Relaxed point defects in FeZnRh2 (Fm-3m)

Each is one defect in a periodic cell, named by the atoms that it adds and removes. Nearby atoms may have rearranged, and its site needn't be the most stable one. Unless it was free, the lattice is the bulk crystal's, which may come from another functional.

One Fe vacancy (Fe15Rh32Zn16, net moment 67.2 μB), relaxed in r2SCAN:
63
Lattice="-5.9634 5.9634 -5.9634 5.9634 5.9634 -5.9634 5.9634 -5.9634 -5.9634" pbc="T T T"
Rh 4.473 4.473 -13.415
Fe 2.972 2.972 -11.927
Zn 5.963 2.982 -11.927
Zn 2.982 5.963 -11.927
Rh 1.482 1.482 -10.444
Rh 4.476 1.49 -10.437
Rh 7.451 1.49 -10.437
Rh 1.49 4.476 -10.437
Rh 4.473 4.473 -10.439
Rh 1.49 7.451 -10.437
Zn 0 0 -8.955
Fe 2.972 0 -8.955
Fe 8.955 0 -8.955
Fe 0 2.972 -8.955
Fe 0 8.955 -8.955
Zn 5.963 0 -8.945
Zn 2.982 2.982 -8.945
Fe 5.963 2.992 -8.935
Zn 0 5.963 -8.945
Fe 2.992 5.963 -8.935
Rh 1.49 -1.49 -7.451
Rh 4.473 -1.488 -7.454
Rh 7.454 -1.488 -7.454
Rh -1.49 1.49 -7.451
Rh 1.49 1.49 -7.451
Rh 4.473 1.488 -7.454
Rh 7.454 1.488 -7.454
Rh -1.488 4.473 -7.454
Rh 1.488 4.473 -7.454
Rh -1.488 7.454 -7.454
Rh 1.488 7.454 -7.454
Rh 4.481 4.481 -7.446
Fe 2.992 -2.992 -5.963
Zn 5.963 -2.992 -5.963
Fe 0 0 -5.963
Zn 2.982 0 -5.963
Fe 5.963 0 -5.963
Fe -2.992 2.992 -5.963
Zn 0 2.982 -5.963
Fe 2.992 2.992 -5.963
Zn 5.963 2.992 -5.963
Zn -2.992 5.963 -5.963
Fe 0 5.963 -5.963
Zn 2.992 5.963 -5.963
Rh 4.481 -4.481 -4.481
Rh 1.49 -1.49 -4.476
Rh 4.473 -1.488 -4.473
Rh -1.49 1.49 -4.476
Rh 1.49 1.49 -4.476
Rh 4.473 1.488 -4.473
Rh -4.481 4.481 -4.481
Rh -1.488 4.473 -4.473
Rh 1.488 4.473 -4.473
Rh 4.481 4.481 -4.481
Zn 2.982 -2.982 -2.982
Zn 0 0 -2.972
Fe 2.972 0 -2.972
Zn -2.982 2.982 -2.982
Fe 0 2.972 -2.972
Zn 2.982 2.982 -2.982
Rh 1.482 -1.482 -1.482
Rh -1.482 1.482 -1.482
Rh 1.482 1.482 -1.482
